Relaxed point defects in LiAl2Te2Sb (Cmc21)

Each is one defect in a periodic cell, named by the atoms that it adds and removes. Nearby atoms may have rearranged, and its site needn't be the most stable one. Unless it was free, the lattice is the bulk crystal's, which may come from another functional.

One interstitial Sb atom (Al16Li8Sb9Te16, charge -3), relaxed in r2SCAN+rVV10:
49
Lattice="-8.5711 0 7.1552 -8.5711 0 -7.1552 -6.4283 -11.5469 0" pbc="T T T"
Sb -12.893 -6.481 -4.561
Te -10.718 -3.041 -4.366
Te -14.486 -10.17 -4.073
Al -17.126 -9.322 -3.842
Al -15.04 -5.208 -3.692
Li -8.888 -1.172 -3.659
Li -12.71 -1.136 -3.727
Al -10.711 -5.452 -3.624
Al -12.519 -8.801 -3.362
Te -17.165 -8.925 -1.096
Te -8.532 -8.961 -0.991
Sb -15.014 -5.178 -0.997
Sb -6.51 -5.129 -1.007
Te -4.429 -1.434 -1.008
Sb -10.71 -5.203 -0.948
Te -12.861 -1.387 -0.875
Te -8.646 -1.324 -0.853
Te -12.642 -8.848 -0.741
Al -17.223 -6.457 -0.191
Li -19.348 -10.193 -0.113
Li -14.958 -10.149 -0.112
Al -8.572 -6.517 -0.073
Al -4.264 -6.294 -0.084
Al -15.034 -2.685 -0.058
Al -12.866 -6.394 0.021
Al -10.727 -2.716 -0.028
Al -6.509 -2.681 -0.034
Li -10.649 -10.442 0.306
Al -2.136 -2.258 0.259
Li -6.5 -10.427 0.386
Sb -8.624 -11.512 1.783
Sb -17.095 -6.502 2.509
Sb -8.57 -6.639 2.598
Te -10.727 -2.774 2.595
Te -6.346 -2.717 2.585
Te -15.194 -2.501 2.564
Te -19.127 -10.165 2.686
Te -15.013 -10.24 2.68
Sb -13.001 -6.285 2.684
Te -11.221 -9.967 2.994
Li -8.542 -1.365 3.391
Li -12.901 -1.306 3.41
Al -10.695 -5.255 3.543
Al -15.133 -4.957 3.455
Al -17.036 -8.904 3.572
Al -13.216 -8.683 3.812
Te -8.488 -1.372 6.102
Sb -10.708 -4.919 6.225
Te -13.072 -8.794 6.417

One interstitial Sb atom (Al16Li8Sb9Te16, charge +2, atomic moments summing to 0.5 μB), relaxed in r2SCAN+rVV10:
49
Lattice="-8.5711 0 7.1552 -8.5711 0 -7.1552 -6.4283 -11.5469 0" pbc="T T T"
Te -11.046 -2.678 -4.67
Sb -12.907 -6.5 -4.567
Te -14.973 -10.085 -4.417
Li -8.832 -1.113 -4.051
Al -10.831 -5.167 -3.751
Al -15.007 -5.124 -3.705
Al -12.806 -8.908 -3.507
Al -17.134 -8.837 -3.531
Li -13.001 -1.232 -3.449
Sb -8.536 -3.624 -2.74
Sb -10.698 -5.154 -1.001
Sb -14.959 -5.13 -1.031
Te -12.79 -8.947 -0.908
Te -8.542 -8.9 -0.919
Te -17.152 -8.838 -0.922
Sb -6.27 -5.203 -0.927
Te -4.347 -1.293 -0.875
Te -8.575 -1.4 -0.802
Te -12.902 -1.344 -0.734
Al -12.874 -6.481 -0.127
Al -4.148 -6.546 -0.061
Al -17.103 -6.365 -0.116
Al -8.503 -6.439 -0.103
Al -2.23 -2.673 -0.118
Li -19.241 -10.243 0.006
Li -6.408 -10.234 0.02
Li -15.007 -10.104 0.023
Al -15.063 -2.693 -0.031
Li -10.643 -10.257 0.071
Al -10.805 -2.712 0.101
Al -6.333 -2.717 0.084
Sb -12.731 -6.521 2.529
Sb -17.102 -6.381 2.596
Sb -8.554 -6.412 2.562
Te -14.979 -10.183 2.749
Te -19.226 -10.118 2.718
Te -14.897 -2.697 2.652
Te -10.776 -2.652 2.693
Te -6.501 -2.636 2.674
Te -10.635 -10.238 2.778
Al -14.795 -5.268 3.526
Al -10.674 -5.145 3.464
Al -12.791 -8.95 3.594
Al -17.098 -8.86 3.643
Li -8.639 -1.25 3.62
Li -12.839 -1.135 3.589
Sb -10.694 -5.142 6.13
Te -12.828 -8.971 6.2
Te -8.62 -1.335 6.379

One interstitial Sb atom (Al16Li8Sb9Te16, charge -2, atomic moments summing to 0.5 μB), relaxed in r2SCAN+rVV10:
49
Lattice="-8.5711 0 7.1552 -8.5711 0 -7.1552 -6.4283 -11.5469 0" pbc="T T T"
Sb -12.897 -6.496 -4.582
Te -10.749 -2.986 -4.386
Te -14.523 -10.223 -4.087
Al -17.145 -9.256 -3.781
Al -15.043 -5.225 -3.685
Al -10.728 -5.419 -3.642
Li -12.736 -1.175 -3.646
Li -8.856 -1.234 -3.587
Al -12.521 -8.837 -3.449
Te -17.16 -8.915 -1.075
Te -8.512 -8.904 -1.039
Sb -15.015 -5.165 -0.998
Sb -10.716 -5.185 -0.963
Sb -6.49 -5.105 -1.008
Te -4.405 -1.359 -0.884
Te -12.691 -8.859 -0.829
Te -12.865 -1.389 -0.842
Te -8.642 -1.338 -0.815
Al -17.212 -6.442 -0.19
Li -19.328 -10.212 -0.121
Li -14.969 -10.173 -0.114
Al -8.569 -6.476 -0.09
Al -4.273 -6.304 -0.101
Al -12.868 -6.406 -0.024
Al -15.022 -2.692 -0.01
Al -10.733 -2.717 0.004
Al -6.499 -2.672 0.013
Li -10.633 -10.277 0.223
Al -2.144 -2.369 0.214
Li -6.443 -10.288 0.281
Sb -8.581 -11.381 1.785
Sb -17.113 -6.482 2.501
Sb -8.572 -6.629 2.582
Sb -12.988 -6.347 2.644
Te -10.743 -2.789 2.623
Te -6.374 -2.731 2.632
Te -15.155 -2.543 2.613
Te -15.056 -10.284 2.665
Te -19.129 -10.205 2.664
Te -11.205 -10.027 2.969
Al -17.061 -8.895 3.528
Al -10.707 -5.275 3.522
Al -15.104 -5.009 3.457
Li -8.573 -1.39 3.482
Li -12.888 -1.32 3.511
Al -13.237 -8.748 3.738
Sb -10.715 -4.949 6.201
Te -8.504 -1.347 6.216
Te -13.003 -8.794 6.341

One interstitial Sb atom (Al16Li8Sb9Te16, charge -4, atomic moments summing to 0.4 μB), relaxed in r2SCAN+rVV10:
49
Lattice="-8.5711 0 7.1552 -8.5711 0 -7.1552 -6.4283 -11.5469 0" pbc="T T T"
Sb -12.887 -6.481 -4.56
Te -10.75 -3.062 -4.302
Te -14.448 -10.224 -4.058
Al -17.111 -9.35 -3.851
Al -15.035 -5.2 -3.695
Li -12.704 -1.151 -3.747
Li -8.904 -1.209 -3.671
Al -10.724 -5.446 -3.558
Al -12.523 -8.803 -3.364
Te -17.142 -8.952 -1.078
Te -4.52 -1.367 -1.057
Te -8.525 -8.977 -0.982
Sb -15.018 -5.176 -0.996
Sb -6.508 -5.132 -1.005
Sb -10.701 -5.231 -0.894
Te -12.85 -1.403 -0.882
Te -8.669 -1.341 -0.853
Te -12.645 -8.844 -0.74
Al -17.228 -6.479 -0.2
Li -19.349 -10.207 -0.133
Li -14.941 -10.178 -0.127
Al -4.242 -6.284 -0.094
Al -15.043 -2.665 -0.091
Al -6.512 -2.669 -0.064
Al -8.553 -6.534 -0.038
Al -12.878 -6.396 0.044
Al -10.736 -2.728 -0.015
Al -2.114 -2.221 0.244
Li -10.667 -10.447 0.318
Li -6.472 -10.438 0.4
Sb -8.609 -11.519 1.748
Sb -17.119 -6.484 2.512
Te -15.205 -2.521 2.538
Sb -8.565 -6.634 2.634
Te -10.76 -2.74 2.611
Te -6.35 -2.713 2.559
Te -15.034 -10.223 2.661
Te -19.118 -10.13 2.672
Sb -12.989 -6.298 2.71
Te -11.238 -10.003 3.007
Li -12.955 -1.257 3.398
Li -8.535 -1.347 3.356
Al -15.135 -4.97 3.452
Al -17.034 -8.879 3.579
Al -10.685 -5.242 3.555
Al -13.217 -8.707 3.823
Te -8.383 -1.266 6.033
Sb -10.691 -4.915 6.224
Te -13.074 -8.798 6.434

Te in place of one Li atom (Al16Li7Sb8Te17, charge +1), loosely relaxed in r2SCAN+rVV10:
48
Lattice="-8.5711 0 7.1552 -8.5711 0 -7.1552 -6.4283 -11.5469 0" pbc="T T T"
Sb -12.892 -6.396 -4.589
Te -10.788 -2.634 -4.506
Te -15.016 -10.168 -4.345
Al -15.041 -5.122 -3.687
Al -10.76 -5.108 -3.698
Al -12.876 -8.847 -3.613
Li -8.637 -1.261 -3.634
Al -17.149 -8.805 -3.489
Li -12.912 -1.278 -3.533
Te -8.501 -8.902 -0.98
Te -12.549 -8.666 -0.98
Sb -6.435 -5.207 -0.998
Sb -10.758 -5.132 -1.02
Sb -15.084 -5.024 -1.009
Te -16.972 -8.771 -0.917
Te -8.66 -1.736 -0.884
Te -4.377 -1.352 -0.818
Te -12.935 -1.297 -0.798
Al -8.605 -6.427 -0.112
Al -4.278 -6.442 -0.108
Al -17.214 -6.337 -0.138
Al -12.959 -6.262 -0.066
Li -19.077 -10.194 -0.01
Al -15.086 -2.601 0.047
Al -2.221 -2.64 0.035
Li -10.628 -10.304 0.066
Li -6.36 -10.207 0.064
Al -6.391 -2.798 0.066
Al -10.924 -2.739 0.083
Te -14.197 -10.775 0.371
Sb -17.183 -6.377 2.546
Sb -12.902 -6.419 2.597
Sb -8.609 -6.402 2.56
Te -19.317 -10.212 2.737
Te -15.065 -2.661 2.662
Te -10.818 -2.645 2.669
Te -6.463 -2.644 2.655
Te -10.659 -10.192 2.784
Te -14.974 -10.243 3.063
Al -15.043 -5.134 3.491
Al -10.751 -5.128 3.474
Al -17.269 -8.8 3.57
Li -12.955 -1.29 3.614
Al -12.723 -8.839 3.67
Li -8.635 -1.459 3.675
Sb -10.776 -5.067 6.144
Te -12.736 -8.927 6.268
Te -8.665 -1.283 6.385

Te in place of one Li atom (Al16Li7Sb8Te17, charge +3), relaxed in r2SCAN+rVV10:
48
Lattice="-8.5711 0 7.1552 -8.5711 0 -7.1552 -6.4283 -11.5469 0" pbc="T T T"
Sb -12.877 -6.392 -4.646
Te -10.791 -2.638 -4.527
Te -14.935 -10.197 -3.76
Al -15.031 -5.15 -3.721
Al -10.768 -5.097 -3.712
Li -8.62 -1.455 -3.604
Li -12.914 -1.331 -3.561
Al -17.248 -8.841 -3.534
Al -12.711 -8.72 -3.48
Te -8.21 -8.961 -0.968
Sb -10.665 -5.163 -1.03
Sb -15.096 -5.124 -1.044
Sb -6.444 -5.125 -0.969
Te -8.75 -1.696 -0.873
Te -12.947 -1.487 -0.854
Te -17.565 -8.899 -0.835
Te -12.444 -8.506 -0.844
Te -4.399 -1.343 -0.801
Te -14.883 -10.18 -0.447
Al -4.262 -6.386 -0.168
Li -10.434 -10.3 -0.064
Al -8.539 -6.489 -0.119
Al -17.191 -6.339 -0.008
Al -12.905 -6.091 0.019
Al -15.147 -2.681 0.004
Al -2.205 -2.593 0.026
Al -6.437 -2.714 0.119
Al -10.902 -2.79 0.153
Li -19.459 -10.609 0.27
Li -6.129 -10.251 0.322
Te -14.952 -10.195 2.568
Sb -17.163 -6.394 2.637
Sb -8.6 -6.441 2.56
Sb -12.877 -6.346 2.645
Te -15.032 -2.669 2.613
Te -10.644 -10.275 2.669
Te -6.497 -2.656 2.702
Te -10.784 -2.649 2.723
Te -19.266 -10.235 2.932
Al -12.717 -8.85 3.427
Al -15.038 -5.095 3.53
Al -10.7 -5.123 3.51
Al -17.125 -8.846 3.575
Li -8.63 -1.331 3.626
Li -12.947 -1.362 3.657
Te -12.595 -8.877 6.082
Sb -10.709 -5.051 6.169
Te -8.644 -1.21 6.392

Te in place of one Li atom (Al16Li7Sb8Te17, charge -1), loosely relaxed in r2SCAN+rVV10:
48
Lattice="-8.5711 0 7.1552 -8.5711 0 -7.1552 -6.4283 -11.5469 0" pbc="T T T"
Te -15 -10.037 -4.459
Sb -12.892 -6.352 -4.538
Te -10.724 -2.589 -4.502
Al -15.033 -5.022 -3.674
Al -10.762 -5.062 -3.639
Li -12.909 -1.256 -3.561
Al -17.126 -8.774 -3.456
Al -12.847 -8.804 -3.51
Li -8.56 -1.047 -3.404
Te -9.036 -2.609 -1.122
Sb -15.049 -5.05 -0.97
Te -16.833 -8.86 -0.871
Te -12.716 -8.915 -0.885
Te -8.461 -8.784 -0.879
Sb -10.886 -5.311 -0.948
Sb -6.35 -5 -0.898
Te -13.008 -1.265 -0.773
Te -4.12 -1.302 -0.789
Te -7.683 -0.114 -0.796
Al -17.149 -6.414 -0.062
Al -4.293 -6.432 -0.064
Al -8.548 -6.294 -0.062
Li -6.354 -10.238 -0.021
Li -19.042 -10.145 0.039
Al -13.037 -6.497 0.001
Al -6.418 -2.375 -0.008
Li -10.531 -10.228 0.094
Al -2.112 -2.704 0.055
Al -15.096 -2.614 0.082
Al -11.194 -2.878 0.187
Sb -17.171 -6.346 2.644
Sb -8.603 -6.335 2.624
Te -6.524 -2.538 2.625
Te -15.014 -10.063 2.707
Sb -12.914 -6.389 2.672
Te -15.089 -2.595 2.691
Te -10.858 -2.605 2.74
Te -19.259 -10.103 2.792
Te -10.688 -10.114 2.834
Al -10.759 -5.094 3.534
Li -8.665 -1.146 3.535
Al -15.039 -5.067 3.579
Al -12.892 -8.858 3.671
Al -17.103 -8.798 3.669
Li -12.989 -1.178 3.671
Sb -10.718 -5.149 6.206
Te -12.73 -8.916 6.285
Te -8.616 -1.341 6.313

Te in place of one Li atom (Al16Li7Sb8Te17, charge -3), loosely relaxed in r2SCAN+rVV10:
48
Lattice="-8.5711 0 7.1552 -8.5711 0 -7.1552 -6.4283 -11.5469 0" pbc="T T T"
Sb -12.822 -6.344 -4.569
Te -14.944 -10.047 -4.477
Te -10.719 -2.564 -4.54
Al -14.993 -5.046 -3.734
Al -17.073 -8.701 -3.566
Li -12.856 -1.179 -3.567
Al -12.762 -8.826 -3.448
Al -10.702 -5.035 -3.409
Li -8.583 -1.143 -3.45
Sb -11.14 -6.68 -1.261
Te -9.616 -3.523 -1.195
Te -16.822 -8.775 -0.964
Sb -15.088 -4.969 -1.04
Te -12.855 -9.285 -0.907
Te -8.183 -8.898 -0.862
Sb -6.438 -5.011 -0.938
Te -4.194 -1.284 -0.848
Te -13.071 -1.093 -0.8
Te -8.08 -0.59 -0.827
Al -8.73 -6.262 -0.177
Li -10.451 -10.192 -0.087
Al -17.115 -6.357 -0.05
Al -4.292 -6.31 -0.086
Al -15.153 -2.521 -0.05
Al -6.439 -2.435 -0.063
Li -6.082 -10.239 -0.003
Li -18.998 -10.036 0.024
Al -2.138 -2.597 0.032
Al -12.777 -5.311 0.213
Al -11.673 -3.051 0.331
Sb -8.625 -6.25 2.535
Te -14.915 -9.996 2.634
Sb -17.152 -6.31 2.647
Te -15.042 -2.551 2.595
Te -6.424 -2.551 2.591
Te -10.626 -10.059 2.72
Sb -12.861 -6.273 2.684
Te -10.72 -2.459 2.715
Te -19.143 -10.052 2.757
Al -15.018 -5.013 3.546
Li -8.524 -1.068 3.479
Al -12.803 -8.772 3.57
Al -10.73 -4.949 3.563
Li -12.917 -1.147 3.604
Al -16.996 -8.771 3.705
Te -12.615 -8.77 6.195
Sb -10.678 -5.049 6.229
Te -8.674 -1.209 6.252

Te in place of one Li atom (Al16Li7Sb8Te17, charge -2, atomic moments summing to 0.5 μB), loosely relaxed in r2SCAN+rVV10:
48
Lattice="-8.5711 0 7.1552 -8.5711 0 -7.1552 -6.4283 -11.5469 0" pbc="T T T"
Te -14.957 -10.037 -4.483
Sb -12.812 -6.321 -4.545
Te -10.71 -2.555 -4.53
Al -14.987 -5.022 -3.725
Al -17.082 -8.705 -3.561
Li -12.851 -1.172 -3.57
Al -12.797 -8.814 -3.459
Li -8.567 -1.127 -3.484
Al -10.657 -5.033 -3.447
Sb -11.091 -6.716 -1.236
Te -9.588 -3.557 -1.188
Te -16.833 -8.787 -0.957
Sb -15.093 -4.961 -1.031
Te -12.932 -9.201 -0.89
Te -8.215 -8.853 -0.898
Sb -6.397 -4.995 -0.926
Te -4.186 -1.245 -0.841
Te -13.059 -1.141 -0.801
Te -8.101 -0.646 -0.849
Li -10.498 -10.143 -0.076
Al -17.118 -6.36 -0.061
Al -4.26 -6.309 -0.069
Al -8.673 -6.23 -0.141
Li -6.119 -10.231 -0.003
Li -19.014 -10.066 0.032
Al -2.138 -2.574 0.038
Al -15.172 -2.512 -0.034
Al -6.399 -2.426 -0.047
Al -12.815 -5.43 0.218
Al -11.655 -3.094 0.287
Te -14.912 -10.015 2.617
Sb -17.123 -6.31 2.629
Sb -8.607 -6.251 2.556
Te -15.037 -2.548 2.605
Te -6.42 -2.535 2.599
Te -10.632 -10.056 2.721
Sb -12.857 -6.273 2.717
Te -10.745 -2.496 2.674
Te -19.171 -10.049 2.776
Li -8.546 -1.082 3.452
Al -12.812 -8.785 3.571
Al -15.012 -5.001 3.557
Al -10.714 -4.961 3.57
Li -12.91 -1.148 3.606
Al -16.995 -8.775 3.659
Te -12.641 -8.771 6.203
Sb -10.67 -5.029 6.234
Te -8.675 -1.205 6.234

Te in place of one Al atom (Al15Li8Sb8Te17, charge +2, atomic moments summing to 0.5 μB), relaxed in r2SCAN+rVV10:
48
Lattice="-8.5711 0 7.1552 -8.5711 0 -7.1552 -6.4283 -11.5469 0" pbc="T T T"
Te -15.014 -10.216 -4.463
Sb -12.855 -6.48 -4.523
Te -10.735 -2.661 -4.492
Al -14.983 -5.128 -3.727
Al -10.731 -5.135 -3.721
Al -12.832 -8.995 -3.639
Li -12.879 -1.294 -3.582
Li -8.623 -1.263 -3.571
Al -17.113 -8.896 -3.535
Te -12.828 -9.324 -1.046
Sb -6.43 -5.102 -0.966
Sb -15.198 -4.971 -1.013
Sb -10.531 -4.982 -1.006
Te -17.084 -8.905 -0.928
Te -8.571 -8.911 -0.933
Te -8.593 -1.371 -0.844
Te -4.3 -1.366 -0.807
Te -12.877 -1.348 -0.841
Al -17.202 -6.475 -0.053
Al -8.513 -6.481 -0.054
Te -12.868 -6.416 -0.072
Al -4.288 -6.418 -0.071
Li -19.248 -10.253 -0.038
Li -6.409 -10.257 -0.029
Al -6.444 -2.644 0.05
Li -15.047 -10.335 0.062
Li -10.599 -10.336 0.08
Al -2.158 -2.657 0.054
Al -10.739 -2.555 0.107
Al -15.018 -2.54 0.101
Sb -17.146 -6.443 2.611
Sb -8.561 -6.443 2.609
Te -19.218 -10.226 2.688
Te -6.446 -2.653 2.658
Te -15.016 -2.592 2.693
Te -10.737 -2.587 2.699
Te -14.968 -10.182 2.761
Te -10.687 -10.191 2.779
Sb -12.855 -6.343 2.848
Al -15.098 -5.047 3.507
Al -10.615 -5.044 3.5
Al -17.127 -8.901 3.614
Al -12.833 -8.928 3.628
Li -12.882 -1.251 3.64
Li -8.563 -1.261 3.594
Te -12.837 -8.872 6.237
Sb -10.722 -5.109 6.183
Te -8.606 -1.351 6.323

Sb in place of one Li atom (Al16Li7Sb9Te16, charge -2), loosely relaxed in r2SCAN+rVV10:
48
Lattice="-8.5711 0 7.1552 -8.5711 0 -7.1552 -6.4283 -11.5469 0" pbc="T T T"
Te -14.97 -10.005 -4.482
Sb -12.788 -6.382 -4.483
Te -10.673 -2.582 -4.477
Al -14.975 -5.105 -3.625
Al -17.131 -8.783 -3.505
Al -10.689 -5.04 -3.539
Li -12.79 -1.186 -3.518
Al -12.825 -8.819 -3.43
Li -8.683 -0.98 -3.389
Te -8.223 -2.587 -1.181
Te -13.109 -8.929 -0.852
Te -17.18 -8.762 -0.9
Te -8.663 -8.785 -0.882
Sb -6.203 -5.353 -0.93
Sb -14.988 -5.12 -0.944
Sb -10.799 -4.959 -0.867
Te -13.124 -1.325 -0.844
Te -4.25 -1.26 -0.763
Sb -9.422 -0.099 -0.691
Li -6.486 -10.207 -0.052
Al -12.827 -6.467 -0.088
Al -8.585 -6.264 -0.087
Li -10.85 -10.118 0.026
Al -4.115 -6.613 0.001
Al -17.144 -6.313 -0.024
Al -15.122 -2.679 0.04
Al -10.79 -2.264 0.013
Li -19.109 -10.368 0.086
Al -6.071 -2.904 0.132
Al -2.165 -2.634 0.071
Sb -12.826 -6.376 2.62
Sb -8.565 -6.332 2.609
Te -15.06 -2.591 2.642
Te -14.955 -10.032 2.73
Sb -17.129 -6.332 2.676
Te -10.701 -2.563 2.653
Te -6.355 -2.621 2.697
Te -19.245 -10.134 2.834
Te -10.691 -10.099 2.771
Al -14.944 -5.064 3.538
Al -10.713 -5.036 3.496
Li -8.557 -1.152 3.499
Li -12.876 -1.274 3.613
Al -17.085 -8.806 3.662
Al -12.844 -8.814 3.702
Sb -10.725 -5.079 6.197
Te -12.726 -9.063 6.309
Te -8.654 -1.349 6.298

Sb in place of one Li atom (Al16Li7Sb9Te16, charge -1, atomic moments summing to 0.4 μB), loosely relaxed in r2SCAN+rVV10:
48
Lattice="-8.5711 0 7.1552 -8.5711 0 -7.1552 -6.4283 -11.5469 0" pbc="T T T"
Sb -12.81 -6.4 -4.491
Te -10.711 -2.6 -4.499
Te -15.001 -10.094 -4.366
Li -8.491 -1.213 -3.785
Al -14.99 -5.11 -3.664
Li -12.864 -1.241 -3.577
Al -17.161 -8.811 -3.491
Al -10.709 -5.053 -3.545
Al -12.857 -8.826 -3.404
Te -8.284 -2.366 -1.324
Sb -14.974 -5.118 -0.987
Te -8.65 -8.76 -0.877
Te -17.226 -8.75 -0.877
Sb -6.248 -5.289 -0.943
Sb -10.784 -4.926 -0.867
Te -13.01 -1.283 -0.867
Te -13.085 -8.894 -0.823
Te -4.233 -1.244 -0.777
Sb -15.676 -11.509 -0.222
Al -12.81 -6.43 -0.097
Al -8.598 -6.255 -0.078
Li -6.511 -10.197 0.035
Li -10.825 -10.099 0.025
Al -4.157 -6.568 -0.013
Al -17.138 -6.288 -0.038
Al -6.133 -2.832 0.045
Al -15.028 -2.68 -0.015
Al -2.151 -2.638 0.048
Li -19.211 -10.3 0.107
Al -10.728 -2.272 0.084
Sb -12.835 -6.415 2.604
Sb -8.574 -6.372 2.612
Te -14.906 -2.666 2.587
Te -6.427 -2.628 2.625
Sb -17.146 -6.333 2.658
Te -10.681 -2.601 2.697
Te -19.288 -10.139 2.846
Te -15.016 -10.087 2.813
Te -10.701 -10.143 2.771
Al -14.945 -5.12 3.524
Al -10.723 -5.086 3.499
Li -12.831 -1.254 3.624
Li -8.568 -1.198 3.602
Al -17.152 -8.792 3.669
Al -12.84 -8.842 3.672
Sb -10.732 -5.082 6.188
Te -12.809 -9.018 6.292
Te -8.6 -1.334 6.361

Li in place of one Te atom (Al16Li9Sb8Te15, charge +3), relaxed in r2SCAN+rVV10:
48
Lattice="-8.5711 0 7.1552 -8.5711 0 -7.1552 -6.4283 -11.5469 0" pbc="T T T"
Sb -13.002 -6.48 -4.664
Te -10.867 -2.725 -4.486
Al -15.202 -5.186 -3.677
Al -10.807 -5.192 -3.676
Li -8.628 -1.652 -3.577
Al -12.083 -8.587 -3.466
Li -13.024 -1.426 -3.523
Li -14.981 -7.807 -2.434
Te -12.713 -8.853 -0.996
Sb -10.686 -5.152 -1.005
Sb -6.504 -5.218 -0.971
Sb -15.068 -5.146 -1.006
Te -16.906 -8.996 -0.907
Te -8.317 -8.998 -0.89
Te -8.584 -1.414 -0.893
Te -12.886 -1.428 -0.826
Te -4.344 -1.416 -0.787
Al -4.24 -6.323 -0.205
Li -10.516 -10.336 -0.108
Al -17.177 -6.465 -0.065
Al -8.623 -6.543 -0.051
Al -12.862 -6.32 -0.129
Li -19.093 -10.418 0.045
Al -6.477 -2.752 0
Al -10.716 -2.696 0.016
Li -14.725 -10.481 0.052
Al -15.012 -2.698 0.058
Al -2.162 -2.639 0.07
Sb -12.945 -6.422 2.513
Te -10.789 -10.387 2.612
Sb -17.239 -6.506 2.591
Te -6.554 -2.772 2.615
Te -10.768 -2.628 2.625
Sb -8.773 -6.595 2.66
Te -14.994 -2.777 2.657
Te -19.119 -10.363 2.762
Te -15.017 -10.364 2.789
Al -12.892 -8.947 3.237
Al -10.815 -5.078 3.449
Al -15.105 -5.23 3.501
Al -17.066 -8.923 3.648
Li -12.929 -1.438 3.685
Li -8.627 -1.492 3.79
Al -9.845 -8.568 4.181
Li -14.529 -10.295 5.744
Te -12.215 -8.669 5.816
Sb -10.662 -5.045 6.14
Te -8.563 -1.293 6.541

Li in place of one Te atom (Al16Li9Sb8Te15, charge -1), relaxed in r2SCAN+rVV10:
48
Lattice="-8.5711 0 7.1552 -8.5711 0 -7.1552 -6.4283 -11.5469 0" pbc="T T T"
Te -10.84 -2.713 -4.59
Sb -12.905 -6.418 -4.54
Te -14.942 -10.264 -4.4
Li -13.313 -1.787 -3.922
Al -14.928 -4.687 -3.755
Al -10.706 -5.205 -3.703
Al -17.097 -8.915 -3.571
Li -8.667 -1.375 -3.586
Al -12.825 -8.887 -3.549
Sb -14.9 -5.252 -1.042
Sb -10.634 -5.186 -1.005
Te -12.815 -1.464 -0.953
Te -3.963 -1.233 -1.033
Te -12.768 -8.969 -0.92
Te -17.095 -8.923 -0.939
Te -8.445 -8.831 -0.932
Sb -6.31 -4.889 -0.874
Te -8.517 -1.374 -0.877
Al -12.781 -6.48 -0.082
Al -17.043 -6.444 -0.095
Al -4.26 -6.389 -0.069
Al -8.408 -6.33 -0.076
Al -10.612 -2.694 -0.093
Al -2.03 -2.708 -0.062
Li -6.343 -10.353 -0.004
Li -19.221 -10.346 -0.029
Li -14.967 -10.326 -0.014
Al -14.846 -2.846 0.007
Li -10.56 -10.239 0.057
Al -6.209 -2.385 0.529
Sb -12.812 -6.467 2.614
Sb -17.058 -6.394 2.593
Sb -8.397 -6.438 2.608
Te -15.019 -2.69 2.608
Te -10.507 -2.734 2.572
Te -14.964 -10.271 2.796
Te -10.696 -10.333 2.823
Te -19.192 -10.211 2.757
Li -7.818 -2.185 3.097
Li -12.824 -1.421 3.409
Al -10.602 -5.249 3.465
Al -12.795 -8.927 3.649
Al -17.078 -8.827 3.599
Al -14.918 -5.129 3.594
Li -10.269 -0.426 4.388
Sb -10.634 -5.183 6.153
Te -8.386 -1.502 6.206
Te -12.802 -8.891 6.264

Li in place of one Te atom (Al16Li9Sb8Te15, charge -3), relaxed in r2SCAN+rVV10:
48
Lattice="-8.5711 0 7.1552 -8.5711 0 -7.1552 -6.4283 -11.5469 0" pbc="T T T"
Sb -13.034 -6.458 -4.617
Te -11.086 -2.637 -4.509
Te -15.005 -10.235 -4.358
Al -10.871 -5.187 -3.722
Li -8.698 -1.476 -3.733
Al -12.815 -8.919 -3.595
Al -16.894 -8.576 -3.484
Li -11.08 -0.176 -2.699
Sb -15.118 -5.155 -1.156
Te -12.939 -8.926 -0.956
Te -8.664 -8.889 -1.046
Sb -10.832 -5.188 -1.022
Sb -6.539 -5.035 -0.985
Te -13.124 -1.4 -0.959
Te -8.989 -1.258 -1.015
Te -17.107 -8.853 -0.851
Te -4.559 -1.392 -0.742
Al -8.613 -6.464 -0.15
Al -4.452 -6.478 -0.153
Al -13.012 -6.438 -0.137
Al -10.942 -2.703 -0.093
Li -19.346 -10.271 0.042
Li -6.592 -10.222 0.034
Al -17.219 -6.339 -0.039
Al -15.196 -2.797 -0.006
Al -2.44 -2.701 -0.003
Li -10.739 -10.289 0.051
Li -15.026 -10.336 0.336
Al -6.796 -2.639 0.675
Te -13.575 -11.483 2.406
Sb -12.977 -6.622 2.551
Sb -17.289 -6.455 2.614
Sb -8.454 -6.178 2.55
Te -15.067 -2.764 2.602
Te -10.888 -2.742 2.556
Te -19.283 -10.245 2.777
Te -10.327 -9.958 2.8
Al -6.337 -4.478 3.183
Li -5.228 -1.84 3.204
Al -16.749 -9.101 3.337
Al -10.811 -5.257 3.419
Al -12.812 -9.187 3.513
Al -15.102 -5.262 3.499
Li -13 -1.298 3.658
Li -8.923 -1.321 3.72
Sb -10.855 -5.171 6.131
Te -12.945 -8.989 6.173
Te -8.794 -1.403 6.426

Li in place of one Te atom (Al16Li9Sb8Te15, charge +2, atomic moments summing to 0.4 μB), relaxed in r2SCAN+rVV10:
48
Lattice="-8.5711 0 7.1552 -8.5711 0 -7.1552 -6.4283 -11.5469 0" pbc="T T T"
Sb -13.023 -6.575 -4.65
Te -10.841 -2.701 -4.488
Al -15.134 -5.201 -3.704
Al -10.865 -5.223 -3.729
Li -8.603 -1.604 -3.602
Li -13.014 -1.436 -3.526
Al -11.533 -8.225 -3.121
Li -14.871 -7.99 -2.624
Sb -10.731 -5.202 -1.04
Sb -6.513 -5.223 -0.957
Sb -15.032 -5.15 -1.031
Te -16.891 -8.952 -0.946
Te -8.368 -9.005 -0.912
Te -12.815 -8.907 -0.927
Te -8.606 -1.456 -0.902
Te -12.879 -1.405 -0.824
Te -4.357 -1.415 -0.808
Al -4.252 -6.334 -0.158
Li -10.586 -10.32 -0.1
Al -8.651 -6.549 -0.062
Al -17.151 -6.427 -0.083
Al -12.883 -6.396 -0.096
Al -6.48 -2.755 0.01
Al -15.001 -2.711 0.036
Al -10.743 -2.748 -0.002
Li -14.818 -10.522 0.079
Li -19.074 -10.38 0.086
Al -2.172 -2.623 0.07
Sb -12.955 -6.413 2.545
Te -10.795 -10.387 2.621
Sb -17.234 -6.49 2.571
Te -14.981 -2.771 2.642
Te -6.564 -2.758 2.622
Te -10.771 -2.665 2.611
Sb -8.752 -6.599 2.657
Te -15.041 -10.359 2.808
Te -19.217 -10.332 2.781
Al -12.907 -8.949 3.234
Al -15.118 -5.215 3.515
Al -10.804 -5.101 3.468
Al -17.16 -8.936 3.609
Li -12.901 -1.396 3.647
Li -8.647 -1.482 3.757
Al -9.872 -8.548 4.181
Li -14.581 -10.282 5.713
Te -12.227 -8.67 5.819
Sb -10.679 -5.045 6.158
Te -8.559 -1.306 6.507
